Relaxed structures: amorphous Al42Hf30Lu28 oxide

A learned potential made each cell by melting and quenching, and DFT then relaxed it at 0 K.

A cell of the glass, with its volume free (Al16Hf11Lu10O61), relaxed in r2SCAN+rVV10:
98
Lattice="10.5608 0 0 0 10.5608 0 0 0 10.5608" pbc="T T T"
Lu 10.106 10.547 0.084
Hf 9.73 4.941 0.169
O 5.557 8.854 0.21
Hf 7.454 2.149 0.339
O 5.491 2.774 0.331
O 8.572 6.58 0.363
Al 7.115 9.683 0.646
Al 0.738 7.769 0.754
Hf 3.701 2.928 1.325
O 8.095 0.445 1.397
O 2.755 4.667 1.435
Lu 3.535 9.685 1.537
O 2.582 1.301 1.58
O 5.338 5.889 1.673
Al 8.518 7.348 1.922
O 2.014 8.107 1.876
O 10.03 8.231 1.868
O 8.566 2.797 1.979
O 10.384 4.819 2.004
O 7.259 8.546 2.083
O 10.474 0.583 2.357
Hf 3.202 6.424 2.479
O 5.314 10.362 2.641
O 4.387 8.017 2.746
Al 8.822 1.242 2.872
Al 1.493 1.083 2.952
O 4.551 2.613 3.142
O 8.232 6.154 3.21
Al 5.903 8.744 3.21
Hf 9.251 4.294 3.528
O 2.374 10.206 3.58
Al 5.426 1.167 3.711
Lu 6.122 5.561 3.749
Lu 0.772 8.621 3.657
O 7.203 1.178 3.87
O 1.808 6.69 3.934
O 1.485 2.361 4.145
O 3.978 5.449 4.188
O 7.355 3.851 4.284
O 9.455 2.207 4.484
O 6.385 7.856 4.64
O 9.533 8.767 4.794
Lu 3.24 3.353 5.023
Al 7.755 2.333 5.106
O 4.602 0.759 5.249
O 9.763 5.159 5.212
Lu 8.497 7.05 5.421
O 0.639 0.098 5.571
Al 0.51 1.858 5.637
Hf 2.767 10.185 5.686
Hf 2.751 6.635 5.779
O 1.536 8.421 5.78
O 3.986 8.459 5.775
O 5.151 3.215 5.968
O 2.043 4.747 6.105
O 6.786 5.834 6.066
Al 10.463 9.072 6.345
O 7.271 1.607 6.608
O 2.371 1.719 6.569
Al 5.467 1.421 6.729
Al 5.645 4.703 6.745
Hf 5.649 7.778 6.734
O 4.469 6.035 6.818
O 10.363 2.755 7.009
O 10.067 7.275 6.95
Lu 0.142 5.139 7.103
O 7.544 8.38 7.177
O 5.661 10.244 7.532
O 2.517 9.94 7.692
O 9.8 9.76 7.822
O 2.033 6.648 7.943
Lu 7.859 10.554 8.026
O 4.62 1.928 8.206
O 6.285 3.931 8.207
O 9.03 5.379 8.491
Hf 2.706 1.226 8.601
O 4.59 8.188 8.568
Al 10.344 2.414 8.719
Lu 8.862 7.613 8.743
Hf 2.554 8.311 8.886
Al 7.419 4.995 8.963
O 6.714 6.596 9.021
Al 5.17 9.876 9.248
Al 4.885 3.341 9.258
O 0.882 1.236 9.401
O 0.427 3.929 9.391
O 8.898 1.651 9.469
O 4.495 5.059 9.578
O 3.102 2.959 9.833
Lu 2.353 5.119 9.778
O 6.506 0.431 9.945
O 3.574 10.362 9.915
O 8.419 9.289 10.039
O 0.994 9.001 10.099
O 7.877 4.047 10.37
O 0.612 6.345 10.361
Hf 5.239 6.774 10.4
O 3.225 7.149 10.547

A cell of the glass, with its volume free (Al15Hf11Lu11O61), relaxed in r2SCAN+rVV10:
98
Lattice="10.602 0 0 0 10.602 0 0 0 10.602" pbc="T T T"
O 7.448 1.891 0.024
Al 3.544 2.525 0.126
O 2.105 3.855 0.143
O 3.249 6.32 0.15
Hf 8.943 0.403 0.232
O 4.838 1.021 0.364
O 4.85 3.542 0.827
O 9.849 3.533 1.001
Al 6.09 2.113 1.107
O 10.041 9.094 1.067
O 2.59 1.589 1.309
Hf 0.977 2.756 1.548
Al 6.926 9.294 1.473
Hf 9.644 7.185 1.582
O 2.006 9.199 1.591
O 10.497 0.972 1.7
O 0.786 6.132 1.675
O 7.794 0.126 2.012
O 5.592 5.911 1.951
O 5.271 9.164 2.017
O 7.674 7.827 2.145
O 7.125 3.269 2.18
Lu 2.719 6.88 2.17
Al 8.785 3.766 2.372
Lu 3.804 0.177 2.485
O 8.723 5.524 2.496
Al 7.143 6.21 2.643
O 5.465 1.568 2.753
Hf 0.398 9.871 2.8
Lu 5.134 3.797 3.156
O 3.363 5.078 3.2
O 10.442 7.921 3.391
O 1.172 3.251 3.461
Lu 7.419 1.417 3.753
O 9.058 2.891 3.927
Lu 5.404 8.082 3.874
O 1.917 0.047 3.959
O 3.389 7.684 4.006
O 9.631 0.041 4.242
O 6.691 6.308 4.302
O 3.666 2.577 4.493
Hf 2.495 4.194 4.748
O 4.496 9.955 4.696
O 6.444 3.238 4.811
Al 10.334 6.798 4.832
Lu 0.245 1.87 4.889
O 1.351 6.207 4.915
O 7.27 8.973 5.176
O 9.125 5.633 5.448
Al 2.575 7.346 5.505
Al 8.957 9.618 5.493
Al 2.737 10.416 5.656
O 6.805 0.762 5.813
O 9.564 8.026 5.817
Lu 8.069 3.838 6.022
Hf 7.648 7.041 5.992
Lu 5.096 2.323 6.182
O 5.49 7.529 6.196
O 1.318 3.676 6.301
O 4.201 4.292 6.289
O 1.361 0.71 6.414
O 2.438 8.826 6.423
Hf 5.603 9.644 6.431
O 9.697 2.479 6.617
O 3.193 6.422 6.837
O 4.095 0.441 6.853
Al 4.943 5.839 6.973
O 9.148 10.513 6.954
O 6.814 5.462 7.08
Al 7.759 0.927 7.457
O 6.925 2.545 7.672
Al 0.018 3.747 7.664
Hf 0.141 0.85 8.006
Lu 2.775 4.026 8.048
O 7.823 7.73 7.975
O 6.609 10.34 8.14
O 8.974 4.224 8.33
O 0.918 5.165 8.409
Lu 2.977 7.86 8.496
O 4.962 8.713 8.494
O 0.877 2.546 8.652
O 4.48 5.417 8.669
O 8.89 1.431 8.905
O 3.768 2.382 8.957
Hf 8.012 5.947 9.044
Lu 4.372 0.259 9.061
Al 6.698 8.632 9.068
Al 7.808 2.974 9.217
O 2.603 9.826 9.44
O 0.06 10.424 9.733
O 1.219 7.661 9.803
O 6.942 4.454 9.886
O 6.492 7.003 10.025
Hf 1.084 5.708 10.302
O 9.539 6.293 10.334
O 7.517 9.478 10.416
Al 1.244 9.305 10.503
Hf 5.192 5.474 10.556

A cell of the glass, with its volume free (Al16Hf11Lu10O61), relaxed in r2SCAN+rVV10:
98
Lattice="10.7741 0 0 0 10.7741 0 0 0 10.7741" pbc="T T T"
Lu 7.311 5.67 0.201
Lu 5.771 0.29 0.338
Al 2.254 1.53 0.328
Lu 1.119 9.429 0.335
Hf 3.706 7.433 0.36
O 7.868 1.573 0.633
O 0.972 2.68 0.734
Lu 9.691 3.306 0.688
O 8.714 7.364 0.837
Al 8.653 9.085 0.772
O 3.931 1.203 0.982
O 5.679 4.615 1.029
Lu 2.15 4.445 1.061
O 1.58 0.284 1.558
O 1.038 7.679 1.613
O 8.745 4.934 1.775
Hf 10.166 6.374 1.828
O 3.931 8.761 1.88
O 3.395 6.207 2.139
O 6.389 10.327 2.262
O 8.963 9.891 2.356
Hf 7.971 1.006 2.484
Al 4.263 1.93 2.527
O 9.534 2.296 2.619
O 3.586 3.554 2.635
O 0.54 4.786 2.695
Hf 5.019 5.093 2.706
O 6.006 2.057 2.799
O 6.283 6.811 2.774
Hf 5.631 8.693 3.102
Al 1.79 0.427 3.267
Lu 2.417 7.856 3.375
O 9.451 7.309 3.561
O 3.421 1.026 3.775
Al 8.943 8.972 3.914
Hf 10.593 3.408 3.992
O 1.427 9.651 4.003
O 0.988 1.723 4.16
O 6.273 4.365 4.272
Al 6.451 2.639 4.381
O 7.875 1.638 4.485
Lu 7.705 6.115 4.541
O 4.204 8.7 4.461
O 7.214 8.933 4.471
O 9.122 4.299 5.076
O 9.533 10.066 5.183
Lu 2.721 2.309 5.433
O 5.491 6.45 5.358
O 2.315 6.821 5.364
O 1.035 3.911 5.566
O 3.511 4.339 5.741
Al 8.685 0.741 5.763
O 5.444 2.48 5.808
Al 2.022 5.241 6.109
Lu 0.928 9.884 6.088
O 8.209 7.487 6.191
Hf 4.129 7.725 6.224
O 9.801 1.894 6.446
Hf 5.368 4.734 6.429
Al 7.307 9.062 6.366
O 7.137 0.139 6.46
O 7.397 5.059 6.824
O 1.946 0.863 6.876
O 2.755 9.055 7.049
Al 6.087 1.43 7.1
Hf 9.022 3.706 7.086
O 5.699 8.683 7.139
O 4.303 6.284 7.636
Al 8.268 6.461 7.58
O 7.398 2.519 7.69
O 9.795 5.673 7.804
O 4.457 1.162 7.888
O 1.799 5.248 7.932
O 10.617 10.127 7.87
O 8.026 9.186 8.086
Lu 0.36 1.441 8.287
O 4.658 3.979 8.27
O 10.538 3.432 8.534
Hf 3.218 10.287 8.515
Al 3.418 5.195 8.7
Al 0.265 5.072 8.914
Al 9.222 10.121 8.937
O 7.39 6.725 9.025
Hf 6.379 8.48 9.136
O 9.071 1.096 9.179
Al 4.46 2.509 9.162
O 4.895 9.883 9.537
Al 7.702 2.246 9.566
O 1.849 0.435 9.704
O 5.977 1.931 9.774
O 8.202 3.899 9.943
O 2.662 8.637 9.877
O 3.004 2.871 10.03
O 3.084 5.693 10.311
O 9.929 9.517 10.439
O 5.563 7.327 10.643
O 7.318 9.592 10.553
O 0.184 5.294 10.696

A cell of the glass, with its volume free (Al15Hf11Lu11O61), relaxed in r2SCAN+rVV10:
98
Lattice="10.6819 0 0 0 10.6819 0 0 0 10.6819" pbc="T T T"
Al 6.033 2.429 0.027
Al 10.252 5.876 0.023
O 0.292 7.574 0.12
O 8.894 4.506 0.205
Al 4.36 6.032 0.183
O 3.281 4.605 0.317
Hf 6.85 9.82 0.383
O 4.353 2.089 0.545
O 3.431 7.376 0.735
O 3.078 9.92 0.715
O 1.724 2.381 0.931
O 5.89 5.938 0.983
O 8.658 8.994 1.028
O 6.899 2.966 1.477
Al 3.367 3.197 1.548
O 9.732 2.243 1.567
O 10.591 5.459 1.706
O 5.525 9.31 1.787
Hf 8.947 4.006 2.209
O 7.591 0.185 2.315
Hf 3.564 8.644 2.398
Al 8.845 9.512 2.744
Lu 0.713 1.737 2.833
Al 6.967 1.808 2.796
O 4.384 4.115 2.82
Lu 5.824 5.634 3.029
O 1.726 7.737 2.971
O 2.774 2.375 3.119
O 8.064 5.669 3.056
O 2.187 10.199 3.225
Hf 0.738 6.072 3.401
O 4.293 7.042 3.44
O 9.918 7.967 3.374
Al 6.185 9.952 3.359
O 10.139 10.572 3.437
O 10.631 3.822 3.48
O 5.652 0.995 3.62
Al 0.739 9.136 3.595
O 7.846 2.942 3.813
O 7.581 8.932 3.879
Al 3.364 3.67 4.193
O 4.734 9.351 4.25
Lu 3.657 0.701 4.392
O 2.254 5.016 4.475
Hf 8.283 7.064 4.563
O 6.352 6.786 4.874
O 0.988 1.73 5.17
Al 4.758 7.694 5.153
O 0.533 9.345 5.321
O 0.228 6.117 5.368
O 3.783 2.651 5.522
Al 7.956 3.386 5.498
Lu 0.108 3.724 5.553
Hf 10.114 0.419 5.685
O 8.795 4.914 5.699
O 2.93 7.809 5.751
O 9.233 2.323 6.11
Hf 2.094 6.054 6.428
O 8.639 7.727 6.409
O 3.262 10.563 6.361
O 6.606 3.08 6.546
O 4.335 5.837 6.567
O 8.537 10.639 6.749
Hf 1.763 9.102 6.825
O 5.278 8.313 6.914
O 1.519 4.193 7.106
Lu 2.599 1.928 7.19
O 0.631 0.16 7.359
Lu 9.458 6.172 7.438
O 0.806 7.48 7.486
O 6.065 0.035 7.593
Hf 5.588 4.459 7.597
Lu 7.375 8.979 7.624
Al 4.455 10.071 7.661
O 7.319 5.557 7.856
Al 4.288 7.146 7.946
Lu 7.474 1.561 7.99
O 3.909 3.496 8.199
O 3.355 8.738 8.372
O 2.704 6.248 8.482
O 3.674 0.662 8.716
Al 10.343 0.107 8.848
O 9.42 1.577 9.04
O 9.237 9.45 9.01
O 1.628 2.388 9.116
Hf 2.366 4.355 9.149
O 5.074 6.104 9.199
O 6.402 3.507 9.353
O 0.419 4.838 9.575
O 9.017 6.751 9.629
O 6.719 8.493 9.672
Lu 7.191 5.624 9.982
O 0.982 10.435 9.971
Lu 2.097 8.432 10.139
O 6.731 0.898 10.154
Lu 10.461 2.84 10.337
Al 9.473 8.335 10.298
Hf 2.703 0.936 10.403

A cell of the glass, with its volume free (Al16Hf12Lu10O63), relaxed in r2SCAN+rVV10:
101
Lattice="10.9053 0 0 0 10.9053 0 0 0 10.9053" pbc="T T T"
Hf 4.362 9.481 0.003
O 10.895 7.954 0.228
O 1.434 5.249 0.313
Lu 8.901 2.013 0.685
O 2.552 9.342 0.742
O 0.111 1.781 0.774
Al 7.576 5.356 0.78
Hf 10.725 6.213 1.095
O 5.985 8.919 1.078
O 7.291 0.769 1.164
Lu 1.631 3.189 1.237
Al 4.752 4.319 1.274
O 6.047 5.447 1.593
Lu 1.131 10.821 1.612
O 5.047 2.726 1.818
O 3.344 5.292 1.798
O 8.924 5.612 1.867
Lu 7.814 9.704 1.942
O 10.011 9.948 2.347
O 2.358 1.67 2.595
O 0.468 4.461 2.604
Lu 5.362 7.461 2.633
Hf 6.526 1.818 2.773
O 8.696 2.212 2.812
O 0.621 7.075 2.793
O 7.473 7.956 3.149
O 1.781 9.687 3.305
Hf 2.09 5.806 3.373
Lu 9.301 4.128 3.532
O 3.36 7.261 3.662
O 4.658 9.325 3.695
O 7.208 10.869 3.718
Hf 0.005 8.836 3.843
Al 3.501 2.05 3.879
O 6.882 3.509 3.89
O 3.86 3.884 4.04
O 5.016 1.145 4.104
Al 5.575 4.488 4.448
O 6.096 6.187 4.414
Al 2.989 8.933 4.356
Al 7.829 6.981 4.552
Al 5.678 10.419 4.571
Lu 9.113 0.903 4.664
O 10.708 10.544 4.945
O 9.546 7.869 5.021
O 9.943 2.876 5.169
O 8.818 5.46 5.236
O 1.896 5.413 5.294
O 1.412 8.187 5.328
O 2.916 2.069 5.635
O 3.075 10.065 5.915
O 5.856 9.528 6.101
Hf 3.15 4.036 6.162
O 5.07 4.564 6.151
O 7.517 7.369 6.278
O 8.183 0.138 6.36
Al 9.331 6.99 6.557
Hf 9.54 4.031 6.73
Lu 5.61 6.544 6.723
Lu 0.93 10.317 6.692
O 3.692 7.489 6.758
Hf 1.715 6.949 6.937
O 10.691 5.95 7.15
Al 3.358 1.449 7.295
O 8.171 2.685 7.349
Hf 4.263 9.401 7.379
Lu 7.569 9.304 7.452
O 2.316 5.076 7.687
O 10.277 0.416 7.842
O 4.748 0.509 7.771
Al 8.615 1.027 7.877
O 3.775 3.042 7.902
O 0.93 8.573 7.925
O 1.886 0.896 7.987
O 0.017 3.368 7.989
O 9.033 7.761 8.19
O 8.286 4.965 8.255
O 5.843 8.246 8.52
O 5.467 5.552 8.671
O 7.327 0.137 8.813
Al 4.824 3.927 8.991
Al 7.867 3.377 9.076
Hf 0.926 4.794 9.146
Al 5.814 0.968 9.16
O 6.147 2.746 9.178
Al 8.799 6.365 9.211
O 3.331 9.242 9.154
Hf 0.387 1.48 9.289
O 9.147 2.006 9.478
O 2.077 6.735 9.46
Al 5.792 6.932 9.738
Hf 1.383 8.746 9.92
O 1.562 3.064 9.952
O 10.114 5.584 10.069
O 0.695 10.622 10.256
O 7.451 6.607 10.388
O 4.866 0.378 10.477
O 4.051 4.4 10.523
Al 3.088 5.97 10.83
O 7.883 3.833 10.88
O 4.429 7.174 10.854

A cell of the glass, with its volume free (Al16Hf11Lu10O61), relaxed in r2SCAN+rVV10:
98
Lattice="10.527 0 0 0 10.527 0 0 0 10.527" pbc="T T T"
O 7.229 9.441 0.16
O 4.928 0.442 0.279
O 10.137 2.063 0.325
Hf 6.187 2.278 0.327
O 7.982 3.44 0.435
O 2.884 6.481 0.693
Hf 0.176 0.21 0.944
Lu 8.133 7.625 1.075
O 5.598 7.951 1.096
Hf 9.773 4.096 1.201
O 9.765 6.092 1.318
Hf 0.941 7.196 1.372
O 1.297 3.642 1.541
Al 3.868 7.888 1.459
Al 6.049 9.93 1.499
O 5.054 3.501 1.582
Hf 3.233 4.613 1.585
O 10.086 8.719 1.767
O 2.297 8.678 1.877
O 1.714 0.711 2.201
O 6.457 1.179 2.246
O 9.603 0.67 2.591
O 7.33 6.446 2.69
O 7.391 9.041 2.72
O 1.631 5.966 2.814
O 4.636 9.411 2.808
O 4.196 6.677 2.864
O 9.101 3.781 3.102
Lu 1.433 2.528 3.426
O 3.217 3.811 3.428
Hf 5.944 7.734 3.525
Hf 2.666 9.925 3.537
Lu 8.168 1.845 3.604
Lu 4.868 2.401 3.566
Hf 9.286 9.407 3.606
Hf 7.579 4.997 4.012
Al 2.841 6.379 3.989
O 3.06 1.304 4.181
O 0.728 9.563 4.281
O 6.666 3.272 4.445
O 2.567 8.007 4.634
O 8.207 0.034 4.817
O 6.064 6.101 4.879
O 9.515 7.908 5.031
Al 0.78 8.02 5.317
O 6.341 8.659 5.306
O 9.528 2.112 5.526
O 1.726 3.021 5.545
O 3.573 5.836 5.453
O 0.971 6.178 5.537
O 8.553 5.297 5.619
O 3.611 9.996 5.623
O 4.959 1.879 5.861
Al 10.075 5.527 6.295
Al 3.135 8.465 6.323
Al 8.742 0.735 6.35
Hf 3.062 1.403 6.396
Al 5.148 6.189 6.447
Hf 2.42 4.658 6.579
Lu 7.972 8.026 6.571
Lu 5.644 10.286 6.629
O 1.165 0.86 6.724
Al 0.279 2.492 6.684
O 1.478 8.488 6.935
O 7.216 1.222 6.991
Lu 6.395 3.14 7.016
O 0.361 4.253 7.151
O 4.624 4.583 7.156
O 4.435 7.712 7.177
O 9.195 9.84 7.29
O 6.718 6.383 7.454
O 9.538 6.407 7.821
O 2.798 3.014 7.883
O 3.902 0.271 8.024
O 6.876 9.219 8.123
Lu 0.595 10.001 8.229
O 10.134 1.973 8.293
O 8.073 3.888 8.273
O 2.111 5.808 8.252
Al 7.966 5.611 8.473
Al 4.212 4.221 8.916
Al 0.417 5.893 8.867
O 5.511 3.039 9.12
Lu 5.805 7.693 9.331
Al 8.01 10.146 9.271
Al 8.837 2.63 9.393
O 4.491 5.965 9.357
Al 2.923 6.904 9.462
O 7.646 1.315 9.629
Lu 1.421 2.716 9.7
Al 3.608 10.396 9.728
O 10.492 4.468 9.787
O 0.983 7.304 9.831
O 1.857 0.434 9.942
O 7.614 6.56 9.872
O 3.635 8.573 9.868
O 9.714 9.902 9.877
O 3.134 3.832 10.28
